Relaxed structures from a DFT study of these cases:
- the reaction O-H* + butanal → O-(butanal·H)* on amorphous TiO2 with 4.1 OH per nm²
- the reaction butanal → C4H7O* + H* (as an enolate) on amorphous TiO2 with 4.1 OH per nm²
- the reaction butanal → butanal* (bound by its C and its O) on amorphous TiO2 with 4.1 OH per nm²
- butanal adsorbed on amorphous TiO2 with 4.1 OH per nm²

They can include metastable forms and reference structures, such as a clean host or a free molecule. Learned potentials proposed many of the starting structures, and made any amorphous part.

A slab (C4H14O76Ti36), relaxed in r2SCAN+rVV10 with the first 47 atoms held:
130
Lattice="13 0 0 -6.5 11.2583 0 0 0 32.5" pbc="T T F"
O 7.145 3.862 6
O -3.152 5.491 6.403
O 4.19 3.112 6.476
O 3.922 0.177 6.751
Ti 8.773 4.061 6.781
O -2.293 8.465 6.923
O 9.6 2.466 7.042
Ti 5.65 3.967 7.07
Ti -2.344 6.75 7.476
Ti 3.905 1.723 7.724
O 5.365 5.664 7.66
Ti -2.189 10.043 7.885
O -0.652 6.258 7.987
Ti 9.406 1.253 8.396
O 8.118 4.448 8.43
O 4.618 8.38 8.356
O 4.009 11.092 8.418
O 5.609 2.754 8.466
O 7.615 0.843 8.588
O 2.293 1.978 8.579
O -0.467 9.516 8.633
O -3.709 9.711 8.83
Ti 5.281 6.845 9.042
O 4.681 0.531 9.054
O -3.212 6.684 9.059
O 7.301 7.459 9.077
O 1.489 4.777 9.332
O 6.505 10.214 9.358
Ti 4.756 9.804 9.48
Ti 6.247 1.338 9.596
Ti 8.244 5.801 9.605
Ti 0.102 5.889 9.558
Ti -5.104 9.102 9.731
O 9.808 2.031 9.946
O 3.756 6.204 9.909
Ti 1.299 1.832 10.098
Ti 0.307 9.35 10.187
O 2.165 9.78 10.227
O -0.526 1.768 10.281
O 6.402 5.481 10.282
O 0.693 7.411 10.531
Ti 2.87 4.807 10.566
O -1.097 5.112 10.661
O 4.293 3.589 10.766
O 5.373 8.192 10.752
O -0.17 11.157 10.923
O 1.778 0.325 10.963
O 6.778 2.568 11.085
Ti 10.987 1.429 11.198
O 8.898 5.03 11.151
O 1.806 3.081 11.343
O -1.387 8.983 11.271
O 4.393 10.726 11.278
Ti 5.809 4.256 11.443
O -4.395 8.769 11.431
Ti -2.457 4.957 11.835
Ti 2.668 10.122 11.951
O 10.706 3.062 12.147
O 1.968 5.518 12.101
O 8.779 0.719 12.158
Ti 1.503 7.295 12.289
Ti -2.834 8.583 12.327
O 4.685 5.592 12.363
Ti 5.06 7.507 12.357
O 3.127 8.135 12.359
O 0.938 9.34 12.415
O -2.473 6.767 12.516
Ti 2.154 0.083 12.728
Ti 7.455 1.821 12.682
Ti -0.739 10.379 12.662
O -2.697 10.608 12.746
O 6.785 6.995 13.001
O 11.921 1.199 13.091
Ti 1.869 3.388 13.21
O 6.323 3.904 13.325
O 6.275 0.717 13.485
O 5.442 8.996 13.452
O 2.152 1.643 13.594
O -5.595 10.35 13.616
O -2.239 4.755 13.794
O 0.444 6.886 13.8
Ti -1.454 3.023 13.881
Ti 5.416 10.817 13.907
O 0.265 3.693 13.955
H 0.341 5.943 14.014
O -3.808 8.2 14.049
Ti 7.304 8.376 14.007
O -1.155 9.102 13.955
O 3.486 10.519 14.024
O 8.368 2.601 14.137
O 3.258 4.022 14.209
Ti 4.778 4.953 14.185
Ti -2.981 6.444 14.412
O 4.369 6.695 14.665
O 8.461 5.631 14.997
H 7.08 0.383 15.053
Ti 7.47 4.154 15.057
O 1.358 8.991 15.29
O 10.798 2.428 15.384
Ti -0.346 8.206 15.362
O 7.857 0.382 15.643
O -1.771 6.906 15.567
Ti 2.692 10.095 15.627
O 5.846 4.636 15.696
O 6.697 8.182 15.708
O 5.774 11.092 15.669
Ti 9.069 1.9 15.809
Ti 4.991 7.594 16.131
H 6.271 10.381 16.104
O 8.188 3.236 16.547
H 2.572 4.761 16.5
O 0.717 6.671 16.5
O 3.887 8.959 16.476
O 9.848 0.381 16.83
H 10.82 0.358 16.831
O -0.837 9.121 16.864
H 1.149 4.022 17.181
H -1.724 8.981 17.212
C 2.119 4.454 17.445
H 5.386 5.646 17.377
H 3.156 2.557 17.479
O 4.987 6.508 17.581
C 1.139 6.767 17.644
C 2.997 3.418 18.128
H 0.95 7.696 18.21
C 1.906 5.691 18.3
H 3.976 3.834 18.377
H 2.869 6.141 18.59
H 2.544 3.06 19.056
H 1.406 5.471 19.255

A slab (C4H14O76Ti36), relaxed in r2SCAN+rVV10 with the first 47 atoms held:
130
Lattice="13 0 0 -6.5 11.2583 0 0 0 32.5" pbc="T T F"
O 7.145 3.862 6
O -3.152 5.491 6.403
O 4.19 3.112 6.476
O 3.922 0.177 6.751
Ti 8.773 4.061 6.781
O -2.293 8.465 6.923
O 9.6 2.466 7.042
Ti 5.65 3.967 7.07
Ti -2.344 6.75 7.476
Ti 3.905 1.723 7.724
O 5.365 5.664 7.66
Ti -2.189 10.043 7.885
O -0.652 6.258 7.987
Ti 9.406 1.253 8.396
O 8.118 4.448 8.43
O 4.618 8.38 8.356
O 4.009 11.092 8.418
O 5.609 2.754 8.466
O 7.615 0.843 8.588
O 2.293 1.978 8.579
O -0.467 9.516 8.633
O -3.709 9.711 8.83
Ti 5.281 6.845 9.042
O 4.681 0.531 9.054
O -3.212 6.684 9.059
O 7.301 7.459 9.077
O 1.489 4.777 9.332
O 6.505 10.214 9.358
Ti 4.756 9.804 9.48
Ti 6.247 1.338 9.596
Ti 8.244 5.801 9.605
Ti 0.102 5.889 9.558
Ti -5.104 9.102 9.731
O 9.808 2.031 9.946
O 3.756 6.204 9.909
Ti 1.299 1.832 10.098
Ti 0.307 9.35 10.187
O 2.165 9.78 10.227
O -0.526 1.768 10.281
O 6.402 5.481 10.282
O 0.693 7.411 10.531
Ti 2.87 4.807 10.566
O -1.097 5.112 10.661
O 4.293 3.589 10.766
O 5.373 8.192 10.752
O -0.17 11.157 10.923
O 1.778 0.325 10.963
O 6.781 2.578 11.078
Ti 10.986 1.423 11.195
O 8.9 5.035 11.152
O 1.811 3.081 11.339
O -1.364 8.97 11.32
O 4.398 10.724 11.271
Ti 5.807 4.259 11.447
O -4.428 8.733 11.427
Ti -2.455 4.951 11.834
Ti 2.673 10.121 11.952
O 10.691 3.056 12.149
O 1.969 5.51 12.106
O 8.788 0.711 12.158
Ti 1.509 7.3 12.284
Ti -2.869 8.566 12.296
O 4.682 5.6 12.371
Ti 5.07 7.512 12.359
O 3.139 8.128 12.364
O 0.958 9.331 12.425
O -2.464 6.763 12.513
Ti 2.179 0.104 12.732
Ti 7.451 1.811 12.667
Ti -0.732 10.351 12.706
O -2.703 10.548 12.771
O 6.798 6.994 12.996
O 11.924 1.197 13.081
Ti 1.887 3.413 13.205
O 6.311 3.908 13.328
O 5.474 9.004 13.447
O 6.262 0.732 13.471
O 2.219 1.668 13.586
O -5.572 10.373 13.606
O -2.207 4.76 13.794
O 0.422 6.898 13.777
Ti -1.459 3.014 13.874
O 0.27 3.669 13.926
H 0.268 5.954 13.948
Ti 5.432 10.825 13.91
O -3.774 8.213 14.027
Ti 7.332 8.389 13.977
O 3.509 10.504 14.025
O 8.362 2.595 14.121
O -1.009 9.223 14.117
Ti 4.777 4.972 14.198
O 3.228 4.079 14.26
Ti -2.967 6.444 14.411
O 4.394 6.715 14.692
H 7.096 0.336 15.012
Ti 7.469 4.149 15.047
O 8.48 5.614 14.985
O 10.785 2.419 15.371
Ti -0.272 8.165 15.449
O 1.479 8.862 15.389
O 7.876 0.331 15.598
O -1.777 6.943 15.565
Ti 2.74 10.068 15.641
O 5.854 4.65 15.698
O 6.777 8.183 15.687
O 5.811 11.141 15.66
Ti 9.056 1.878 15.789
Ti 5.078 7.612 16.138
H 6.303 10.441 16.115
H 0.779 3.889 16.263
O 0.661 6.414 16.4
O 8.17 3.208 16.532
O 4.025 9.014 16.472
H 2.698 2.335 16.626
O 9.843 0.377 16.833
H 10.815 0.373 16.859
H 3.13 4.79 16.9
C 1.709 6.273 17.014
O -0.697 9.002 17.001
H 1.193 1.633 17.218
H 2.337 7.152 17.231
C 1.228 3.795 17.252
C 1.91 2.44 17.377
H -1.547 8.836 17.42
C 2.194 4.949 17.46
H 5.468 5.699 17.477
O 5.057 6.566 17.615
H 0.405 3.881 17.967
H 2.363 2.305 18.362
H 2.54 5.051 18.497

A slab (C4H14O76Ti36), relaxed in r2SCAN+rVV10 with the first 47 atoms held:
130
Lattice="13 0 0 -6.5 11.2583 0 0 0 32.5" pbc="T T F"
O 7.145 3.862 6
O -3.152 5.491 6.403
O 4.19 3.112 6.476
O 3.922 0.177 6.751
Ti 8.773 4.061 6.781
O -2.293 8.465 6.923
O 9.6 2.466 7.042
Ti 5.65 3.967 7.07
Ti -2.344 6.75 7.476
Ti 3.905 1.723 7.724
O 5.365 5.664 7.66
Ti -2.189 10.043 7.885
O -0.652 6.258 7.987
Ti 9.406 1.253 8.396
O 8.118 4.448 8.43
O 4.618 8.38 8.356
O 4.009 11.092 8.418
O 5.609 2.754 8.466
O 7.615 0.843 8.588
O 2.293 1.978 8.579
O -0.467 9.516 8.633
O -3.709 9.711 8.83
Ti 5.281 6.845 9.042
O 4.681 0.531 9.054
O -3.212 6.684 9.059
O 7.301 7.459 9.077
O 1.489 4.777 9.332
O 6.505 10.214 9.358
Ti 4.756 9.804 9.48
Ti 6.247 1.338 9.596
Ti 8.244 5.801 9.605
Ti 0.102 5.889 9.558
Ti -5.104 9.102 9.731
O 9.808 2.031 9.946
O 3.756 6.204 9.909
Ti 1.299 1.832 10.098
Ti 0.307 9.35 10.187
O 2.165 9.78 10.227
O -0.526 1.768 10.281
O 6.402 5.481 10.282
O 0.693 7.411 10.531
Ti 2.87 4.807 10.566
O -1.097 5.112 10.661
O 4.293 3.589 10.766
O 5.373 8.192 10.752
O -0.17 11.157 10.923
O 1.778 0.325 10.963
O 6.784 2.578 11.065
Ti 10.99 1.423 11.198
O 8.899 5.039 11.153
O 1.802 3.083 11.34
O -1.361 8.973 11.335
O 4.39 10.724 11.27
Ti 5.807 4.263 11.448
O -4.429 8.735 11.433
Ti -2.453 4.939 11.831
Ti 2.673 10.133 11.958
O 1.96 5.518 12.103
O 8.768 0.712 12.162
O 10.685 3.048 12.152
Ti 1.524 7.303 12.291
Ti -2.88 8.561 12.304
O 4.693 5.599 12.367
Ti 5.098 7.51 12.373
O 3.136 8.129 12.36
O 0.944 9.344 12.435
O -2.446 6.762 12.512
Ti 2.172 0.099 12.728
Ti 7.449 1.844 12.67
Ti -0.737 10.399 12.657
O -2.702 10.55 12.763
O 6.829 6.985 12.976
O 11.942 1.201 13.071
Ti 1.888 3.407 13.213
O 6.336 3.9 13.317
O 6.231 0.772 13.446
O 5.498 8.974 13.481
O 2.243 1.661 13.575
O -5.555 10.371 13.634
O -2.172 4.757 13.772
Ti -1.443 2.991 13.877
H 0.207 5.972 13.94
O 0.482 6.9 13.851
Ti 5.44 10.826 13.935
O 0.281 3.651 13.96
O -3.732 8.203 14.049
Ti 7.34 8.366 13.998
O 3.516 10.493 14.016
O 8.373 2.594 14.122
O 3.244 4.077 14.228
Ti 4.79 4.977 14.199
O -1.024 9.333 14.169
Ti -2.907 6.428 14.415
O 4.417 6.717 14.664
H 7.102 0.327 14.968
Ti 7.497 4.151 15.049
O 8.555 5.591 14.999
O 10.765 2.438 15.371
Ti -0.27 8.224 15.353
O 1.497 8.801 15.385
O -1.617 6.848 15.522
H -2.204 10.956 15.505
O 7.869 0.306 15.569
Ti 2.751 10.034 15.636
O 5.801 11.182 15.629
H 3.731 2.197 15.725
O 5.889 4.671 15.684
O 6.822 8.05 15.681
Ti 9.054 1.857 15.789
H 0.193 0.22 16.013
Ti 5.087 7.595 16.139
H 5.361 1.752 16.2
C 3.933 0.187 16.424
O 1.598 0.709 16.444
O 4.052 9.026 16.43
H -4.272 10.055 16.43
C -4.011 11.132 16.449
C 4.307 1.658 16.478
O 8.154 3.18 16.532
O 9.836 0.349 16.815
H 10.808 0.324 16.856
O -0.663 8.818 17.035
H -2.077 10.852 17.208
H 5.433 5.688 17.514
O 5.047 6.57 17.615
H -1.313 8.339 17.558
H 4.359 3.335 17.847
C 4.088 2.278 17.852
H 3.042 2.205 18.154
H 4.698 1.779 18.609

A slab (C4H14O76Ti36), relaxed in r2SCAN+rVV10 with the first 47 atoms held:
130
Lattice="13 0 0 -6.5 11.2583 0 0 0 32.5" pbc="T T F"
O 7.145 3.862 6
O -3.152 5.491 6.403
O 4.19 3.112 6.476
O 3.922 0.177 6.751
Ti 8.773 4.061 6.781
O -2.293 8.465 6.923
O 9.6 2.466 7.042
Ti 5.65 3.967 7.07
Ti -2.344 6.75 7.476
Ti 3.905 1.723 7.724
O 5.365 5.664 7.66
Ti -2.189 10.043 7.885
O -0.652 6.258 7.987
Ti 9.406 1.253 8.396
O 8.118 4.448 8.43
O 4.618 8.38 8.356
O 4.009 11.092 8.418
O 5.609 2.754 8.466
O 7.615 0.843 8.588
O 2.293 1.978 8.579
O -0.467 9.516 8.633
O -3.709 9.711 8.83
Ti 5.281 6.845 9.042
O 4.681 0.531 9.054
O -3.212 6.684 9.059
O 7.301 7.459 9.077
O 1.489 4.777 9.332
O 6.505 10.214 9.358
Ti 4.756 9.804 9.48
Ti 6.247 1.338 9.596
Ti 8.244 5.801 9.605
Ti 0.102 5.889 9.558
Ti -5.104 9.102 9.731
O 9.808 2.031 9.946
O 3.756 6.204 9.909
Ti 1.299 1.832 10.098
Ti 0.307 9.35 10.187
O 2.165 9.78 10.227
O -0.526 1.768 10.281
O 6.402 5.481 10.282
O 0.693 7.411 10.531
Ti 2.87 4.807 10.566
O -1.097 5.112 10.661
O 4.293 3.589 10.766
O 5.373 8.192 10.752
O -0.17 11.157 10.923
O 1.778 0.325 10.963
O 6.781 2.566 11.073
Ti 10.989 1.424 11.201
O 8.896 5.041 11.156
O 1.811 3.077 11.342
O -1.387 8.991 11.268
O 4.39 10.718 11.287
Ti 5.811 4.257 11.443
O -4.375 8.758 11.421
Ti -2.457 4.952 11.833
Ti 2.66 10.126 11.959
O 10.691 3.059 12.14
O 1.961 5.514 12.104
O 8.763 0.72 12.159
Ti 1.506 7.294 12.301
Ti -2.832 8.577 12.336
O 4.693 5.58 12.373
Ti 5.079 7.498 12.366
O 3.117 8.127 12.358
O 0.928 9.358 12.434
O -2.44 6.765 12.526
Ti -0.757 10.429 12.615
Ti 2.129 0.074 12.725
Ti 7.454 1.847 12.686
O -2.708 10.625 12.733
O 6.81 6.992 12.975
O 11.898 1.196 13.081
Ti 1.864 3.386 13.206
O 6.352 3.884 13.312
O 6.254 0.745 13.473
O 5.418 8.93 13.527
O -5.642 10.32 13.544
O 2.119 1.631 13.603
O -2.229 4.747 13.783
Ti -1.458 2.998 13.872
O 0.256 3.689 13.939
O 0.495 6.901 13.867
O -1.194 9.14 13.931
Ti 5.395 10.791 13.906
H 0.25 5.968 13.983
Ti 7.305 8.35 14.034
O 3.464 10.49 14.031
O 8.391 2.591 14.138
O -3.786 8.173 14.059
O 3.259 3.99 14.215
Ti 4.782 4.934 14.197
Ti -2.94 6.43 14.424
O 4.357 6.648 14.686
H 7.085 0.378 15.031
O 8.517 5.602 15.007
Ti 7.497 4.138 15.06
Ti -0.419 8.286 15.305
O 10.798 2.437 15.39
O 1.332 8.891 15.425
O -1.643 6.841 15.547
O 7.855 0.355 15.626
Ti 2.681 10.043 15.648
O 5.824 11.122 15.608
O 5.866 4.6 15.687
O 6.738 8.001 15.699
Ti 9.082 1.869 15.807
H -6.243 11.059 15.941
H 0.813 2.093 16.011
H 3.336 2.291 16.049
Ti 5.006 7.564 16.143
O -4.57 10.814 16.206
H -2.602 11.156 16.327
C 2.87 0.301 16.422
O 3.937 8.981 16.431
O 8.192 3.2 16.547
H 1.858 4.338 16.493
O 9.863 0.336 16.802
H 10.835 0.288 16.82
C 2.764 1.732 16.805
O -1.012 9.152 16.8
C 1.353 2.277 16.943
H -1.818 8.845 17.226
C 1.337 3.766 17.265
H 0.314 4.141 17.327
H 5.361 5.642 17.495
O 4.955 6.514 17.603
H 0.82 1.717 17.717
H 3.351 1.858 17.727
H 1.83 3.974 18.217

A slab (C4H14O76Ti36), relaxed in r2SCAN+rVV10 with the first 47 atoms held:
130
Lattice="13 0 0 -6.5 11.2583 0 0 0 32.5" pbc="T T F"
O 7.145 3.862 6
O -3.152 5.491 6.403
O 4.19 3.112 6.476
O 3.922 0.177 6.751
Ti 8.773 4.061 6.781
O -2.293 8.465 6.923
O 9.6 2.466 7.042
Ti 5.65 3.967 7.07
Ti -2.344 6.75 7.476
Ti 3.905 1.723 7.724
O 5.365 5.664 7.66
Ti -2.189 10.043 7.885
O -0.652 6.258 7.987
Ti 9.406 1.253 8.396
O 8.118 4.448 8.43
O 4.618 8.38 8.356
O 4.009 11.092 8.418
O 5.609 2.754 8.466
O 7.615 0.843 8.588
O 2.293 1.978 8.579
O -0.467 9.516 8.633
O -3.709 9.711 8.83
Ti 5.281 6.845 9.042
O 4.681 0.531 9.054
O -3.212 6.684 9.059
O 7.301 7.459 9.077
O 1.489 4.777 9.332
O 6.505 10.214 9.358
Ti 4.756 9.804 9.48
Ti 6.247 1.338 9.596
Ti 8.244 5.801 9.605
Ti 0.102 5.889 9.558
Ti -5.104 9.102 9.731
O 9.808 2.031 9.946
O 3.756 6.204 9.909
Ti 1.299 1.832 10.098
Ti 0.307 9.35 10.187
O 2.165 9.78 10.227
O -0.526 1.768 10.281
O 6.402 5.481 10.282
O 0.693 7.411 10.531
Ti 2.87 4.807 10.566
O -1.097 5.112 10.661
O 4.293 3.589 10.766
O 5.373 8.192 10.752
O -0.17 11.157 10.923
O 1.778 0.325 10.963
O 6.779 2.564 11.078
O 8.901 5.028 11.15
Ti 10.99 1.424 11.197
O -1.395 8.971 11.219
O 1.806 3.085 11.338
O 4.384 10.725 11.278
Ti 5.808 4.258 11.445
O -4.388 8.757 11.433
Ti -2.456 4.947 11.835
Ti 2.658 10.126 11.961
O 10.702 3.056 12.148
O 1.958 5.517 12.101
O 8.762 0.725 12.165
Ti 1.502 7.294 12.299
Ti -2.802 8.577 12.305
O 4.681 5.58 12.367
Ti 5.059 7.496 12.354
O 3.119 8.134 12.36
O 0.924 9.366 12.425
O -2.465 6.758 12.527
Ti -0.759 10.453 12.601
Ti 2.151 0.088 12.735
Ti 7.459 1.851 12.691
O -2.686 10.631 12.674
O 6.792 6.982 12.974
O 11.895 1.182 13.09
Ti 1.867 3.402 13.211
O 6.344 3.894 13.317
O 5.44 8.978 13.448
O 6.259 0.74 13.477
O 2.143 1.654 13.575
O -5.605 10.342 13.6
O -2.231 4.745 13.795
O -1.215 9.07 13.831
Ti -1.457 2.999 13.884
O 0.253 3.679 13.947
O 0.509 6.931 13.86
Ti 5.391 10.796 13.912
H 0.281 6 14.018
Ti 7.314 8.365 13.975
O 3.457 10.479 14.032
O 8.385 2.605 14.139
O -3.782 8.195 14.077
O 3.253 4.03 14.218
Ti 4.782 4.948 14.196
Ti -2.922 6.434 14.433
O 4.387 6.688 14.666
H 7.067 0.382 15.035
O 8.527 5.627 15.024
Ti 7.5 4.163 15.062
Ti -0.466 8.362 15.296
O 10.786 2.411 15.388
H -3.33 9.579 15.373
O -1.622 6.863 15.543
O 1.32 8.896 15.479
O 7.846 0.359 15.619
O 5.787 11.122 15.65
O 5.881 4.651 15.686
O 6.734 8.142 15.668
Ti 2.671 10.044 15.656
Ti 9.064 1.875 15.812
O -3.11 10.447 15.75
Ti 5.025 7.584 16.133
H 6.433 10.548 16.086
O 3.949 8.986 16.436
O 8.184 3.216 16.547
O -1.188 9.425 16.543
O 9.826 0.339 16.825
H 10.798 0.306 16.854
H -4.117 8.201 16.867
C -2.291 10.242 16.873
H -1.9 11.232 17.132
H 5.398 5.667 17.5
O 5.038 6.559 17.608
H -2.746 7.541 17.743
C -3.582 8.24 17.821
C -3.044 9.647 18.057
H -3.866 10.335 18.278
H 8.105 6.779 18.741
C 8.464 7.793 18.92
H -2.378 9.654 18.925
H 7.589 8.446 18.972
H -4.051 7.811 19.898

A slab (C4H14O76Ti36), relaxed in r2SCAN+rVV10 with the first 47 atoms held:
130
Lattice="13 0 0 -6.5 11.2583 0 0 0 32.5" pbc="T T F"
O 7.145 3.862 6
O -3.152 5.491 6.403
O 4.19 3.112 6.476
O 3.922 0.177 6.751
Ti 8.773 4.061 6.781
O -2.293 8.465 6.923
O 9.6 2.466 7.042
Ti 5.65 3.967 7.07
Ti -2.344 6.75 7.476
Ti 3.905 1.723 7.724
O 5.365 5.664 7.66
Ti -2.189 10.043 7.885
O -0.652 6.258 7.987
Ti 9.406 1.253 8.396
O 8.118 4.448 8.43
O 4.618 8.38 8.356
O 4.009 11.092 8.418
O 5.609 2.754 8.466
O 7.615 0.843 8.588
O 2.293 1.978 8.579
O -0.467 9.516 8.633
O -3.709 9.711 8.83
Ti 5.281 6.845 9.042
O 4.681 0.531 9.054
O -3.212 6.684 9.059
O 7.301 7.459 9.077
O 1.489 4.777 9.332
O 6.505 10.214 9.358
Ti 4.756 9.804 9.48
Ti 6.247 1.338 9.596
Ti 8.244 5.801 9.605
Ti 0.102 5.889 9.558
Ti -5.104 9.102 9.731
O 9.808 2.031 9.946
O 3.756 6.204 9.909
Ti 1.299 1.832 10.098
Ti 0.307 9.35 10.187
O 2.165 9.78 10.227
O -0.526 1.768 10.281
O 6.402 5.481 10.282
O 0.693 7.411 10.531
Ti 2.87 4.807 10.566
O -1.097 5.112 10.661
O 4.293 3.589 10.766
O 5.373 8.192 10.752
O -0.17 11.157 10.923
O 1.778 0.325 10.963
O 6.78 2.577 11.08
Ti 10.986 1.423 11.195
O 8.899 5.034 11.152
O 1.811 3.081 11.339
O -1.365 8.971 11.318
O 4.398 10.723 11.272
Ti 5.806 4.26 11.448
O -4.429 8.734 11.428
Ti -2.455 4.951 11.834
Ti 2.673 10.118 11.951
O 10.691 3.056 12.149
O 1.969 5.51 12.106
O 8.789 0.71 12.158
Ti 1.509 7.3 12.284
Ti -2.869 8.567 12.296
O 4.681 5.601 12.371
Ti 5.071 7.512 12.36
O 3.139 8.129 12.363
O 0.957 9.33 12.424
O -2.466 6.764 12.512
Ti 2.179 0.104 12.732
Ti 7.452 1.808 12.666
Ti -0.733 10.352 12.706
O -2.703 10.55 12.768
O 6.799 6.995 12.996
O 11.925 1.197 13.08
Ti 1.886 3.414 13.205
O 6.309 3.911 13.33
O 5.474 9.004 13.448
O 6.263 0.731 13.473
O 2.218 1.669 13.585
O -5.572 10.374 13.608
O -2.209 4.76 13.792
O 0.421 6.898 13.777
Ti -1.46 3.015 13.873
O 0.269 3.671 13.925
H 0.269 5.954 13.948
Ti 5.431 10.825 13.91
O -3.774 8.213 14.028
Ti 7.333 8.39 13.978
O 3.509 10.505 14.026
O 8.36 2.595 14.121
O -1.013 9.217 14.111
Ti 4.776 4.972 14.198
O 3.227 4.08 14.261
Ti -2.968 6.444 14.409
O 4.397 6.717 14.692
H 7.095 0.338 15.014
Ti 7.467 4.149 15.047
O 8.478 5.614 14.984
O 10.784 2.42 15.371
Ti -0.275 8.162 15.447
O 1.475 8.868 15.388
O 7.875 0.332 15.6
O -1.776 6.937 15.562
Ti 2.739 10.069 15.642
O 5.853 4.651 15.7
O 6.78 8.185 15.689
O 5.81 11.143 15.66
Ti 9.055 1.878 15.789
Ti 5.08 7.614 16.138
H 6.309 10.446 16.113
H 0.816 3.881 16.249
O 0.665 6.417 16.397
O 8.17 3.208 16.532
O 4.023 9.013 16.472
H 2.736 2.341 16.697
O 9.844 0.379 16.833
H 10.815 0.375 16.858
H 3.136 4.805 16.924
C 1.706 6.281 17.024
O -0.712 8.993 16.998
H 1.213 1.637 17.237
C 1.237 3.8 17.252
H 2.325 7.164 17.251
C 1.919 2.449 17.415
H -1.55 8.795 17.427
C 2.194 4.959 17.473
H 5.474 5.704 17.479
O 5.059 6.57 17.616
H 0.392 3.892 17.941
H 2.334 2.325 18.418
H 2.528 5.062 18.514

A slab (C4H14O76Ti36), relaxed in r2SCAN+rVV10 with the first 47 atoms held:
130
Lattice="13 0 0 -6.5 11.2583 0 0 0 32.5" pbc="T T F"
O 7.145 3.862 6
O -3.152 5.491 6.403
O 4.19 3.112 6.476
O 3.922 0.177 6.751
Ti 8.773 4.061 6.781
O -2.293 8.465 6.923
O 9.6 2.466 7.042
Ti 5.65 3.967 7.069
Ti -2.344 6.75 7.476
Ti 3.905 1.723 7.724
O 5.365 5.664 7.66
Ti -2.189 10.043 7.885
O -0.652 6.258 7.987
Ti 9.406 1.253 8.396
O 8.118 4.448 8.43
O 4.618 8.38 8.356
O 4.009 11.092 8.418
O 5.609 2.754 8.466
O 7.615 0.843 8.588
O 2.293 1.978 8.579
O -0.467 9.516 8.633
O -3.709 9.711 8.83
Ti 5.281 6.845 9.042
O 4.681 0.531 9.054
O -3.212 6.684 9.059
O 7.301 7.459 9.077
O 1.489 4.777 9.332
O 6.505 10.214 9.358
Ti 4.756 9.804 9.48
Ti 6.247 1.338 9.596
Ti 8.244 5.801 9.605
Ti 0.102 5.889 9.558
Ti -5.104 9.102 9.731
O 9.808 2.031 9.945
O 3.756 6.204 9.909
Ti 1.299 1.832 10.098
Ti 0.307 9.35 10.187
O 2.165 9.78 10.227
O -0.526 1.768 10.281
O 6.402 5.481 10.282
O 0.693 7.411 10.531
Ti 2.87 4.807 10.566
O -1.097 5.112 10.661
O 4.293 3.589 10.766
O 5.373 8.192 10.752
O -0.17 11.157 10.923
O 1.778 0.325 10.963
O 6.781 2.57 11.063
Ti 10.993 1.425 11.204
O 8.89 5.042 11.156
O 1.811 3.081 11.348
O -1.387 8.986 11.274
O 4.373 10.72 11.288
Ti 5.808 4.26 11.441
O -4.397 8.768 11.435
Ti -2.46 4.952 11.829
Ti 2.653 10.146 11.977
O 10.686 3.065 12.134
O 1.976 5.531 12.095
O 8.749 0.723 12.151
Ti 1.534 7.304 12.265
Ti -2.845 8.579 12.326
O 4.706 5.59 12.365
Ti 5.104 7.51 12.375
O 3.126 8.142 12.362
O 0.913 9.347 12.422
O -2.455 6.77 12.516
Ti -0.759 10.446 12.597
Ti 2.14 0.085 12.742
Ti 7.45 1.864 12.68
O -2.688 10.609 12.745
O 6.826 7.021 12.963
O 11.9 1.198 13.071
Ti 1.883 3.38 13.218
O 6.34 3.875 13.31
O 6.243 0.753 13.457
O 5.463 8.997 13.472
O 2.153 1.641 13.62
O -5.539 10.352 13.668
O -2.197 4.767 13.771
O 0.436 6.803 13.796
Ti -1.435 2.987 13.851
O 0.272 3.712 13.931
H 0.2 5.86 13.871
Ti 7.336 8.403 14.004
O -1.166 9.132 13.975
Ti 5.237 10.803 13.96
O 8.398 2.612 14.103
O -3.76 8.177 14.059
O 3.455 10.565 14.114
O 3.26 4.033 14.217
Ti 4.795 4.944 14.188
Ti -2.943 6.422 14.418
O 4.417 6.687 14.644
H 7.101 0.39 14.961
O 8.53 5.602 15.003
Ti 7.504 4.134 15.058
Ti -0.315 8.12 15.121
O 1.379 8.806 15.243
O 10.797 2.459 15.354
O 7.847 0.368 15.587
O -1.651 6.859 15.568
O 5.886 4.642 15.68
O 6.8 8.075 15.683
O 5.778 11.184 15.67
Ti 9.09 1.848 15.775
H -6.293 11.074 15.899
Ti 2.553 9.98 15.975
Ti 5.08 7.569 16.112
O 4.026 8.984 16.377
O 8.188 3.182 16.522
H 10.883 0.366 16.734
O 9.909 0.419 16.814
O -0.558 8.877 16.984
H 0.337 9.27 17.393
H 5.374 5.657 17.499
O 5.017 6.552 17.601
H -1.103 8.43 17.636
O 1.627 9.767 17.668
H 5.138 10.091 18.676
H 3.361 8.336 18.884
C 1.739 10.433 18.852
H 7.554 0.014 18.957
H 5.734 8.669 19.545
C 5.031 9.503 19.589
C 3.596 8.986 19.727
C 2.601 10.096 19.809
H 5.305 10.14 20.433
H 3.528 8.371 20.631
H 2.593 10.713 20.703
